Relaxed crystal structures

Ta3AsO10 (P1), relaxed in r2SCAN:
{"group": "P1", "cell": {"a": 6.739, "b": 6.776, "c": 5.363, "alpha": 102.87, "beta": 102.86, "gamma": 41.2}, "sites": [["As", "1a", 0.894, 0.3866, 0.2653], ["Ta", "1a", 0.6287, 0.0973, 0.218], ["Ta", "1a", 0.1051, 0.5954, 0.7138], ["Ta", "1a", 0.3925, 0.8636, 0.7618], ["O", "1a", 0.9, 0.1091, 0.231], ["O", "1a", 0.0841, 0.8895, 0.7152], ["O", "1a", 0.6663, 0.5363, 0.9736], ["O", "1a", 0.4645, 0.3059, 0.5277], ["O", "1a", 0.3176, 0.4495, 0.0285], ["O", "1a", 0.5645, 0.6424, 0.4529], ["O", "1a", 0.1187, 0.266, 0.5909], ["O", "1a", 0.7079, 0.8676, 0.8594], ["O", "1a", 0.868, 0.6978, 0.3473], ["O", "1a", 0.2448, 0.14, 0.1123]]}

TaAsO5 (C2), relaxed in r2SCAN:
{"group": "C2", "cell": {"a": 9.526, "b": 5.259, "c": 8.437, "beta": 91.27}, "sites": [["Ta", "4c", 0.1644, 0, 0.1175], ["As", "4c", 0.4937, 0.965, 0.3113], ["O", "2a", 0, 0.1017, 0], ["O", "4c", 0.2665, 0.2858, 0.0455], ["O", "4c", 0.3258, 0.9006, 0.2687], ["O", "4c", 0.0932, 0.2047, 0.3112], ["O", "4c", 0.0573, 0.6987, 0.202], ["O", "2b", 0, 0.597, 0.5]]}

TaAsO5 (Ama2), relaxed in r2SCAN:
{"group": "Ama2", "cell": {"a": 16.967, "b": 9.518, "c": 5.278}, "sites": [["Ta", "8c", 0.0587, 0.1622, 0], ["As", "8c", 0.1555, 0.488, 0.9661], ["O", "4a", 0, 0, 0.0983], ["O", "8c", 0.0216, 0.2662, 0.282], ["O", "8c", 0.1345, 0.3207, 0.9019], ["O", "8c", 0.1537, 0.0876, 0.2073], ["O", "8c", 0.1021, 0.0531, 0.7017], ["O", "4b", 0.25, 0.9926, 0.5927]]}

GeTa4O12 (I-4), relaxed in r2SCAN:
{"group": "I-4", "cell": {"a": 10.75, "c": 3.819}, "sites": [["Ta", "8g", 0.1219, 0.222, -0.011], ["Ge", "2c", 0, 0.5, 0.25], ["O", "8g", 0.9579, 0.1767, -0.0114], ["O", "8g", 0.3279, 0.2713, -0.0022], ["O", "8g", 0.0917, 0.3974, 0.0097]]}
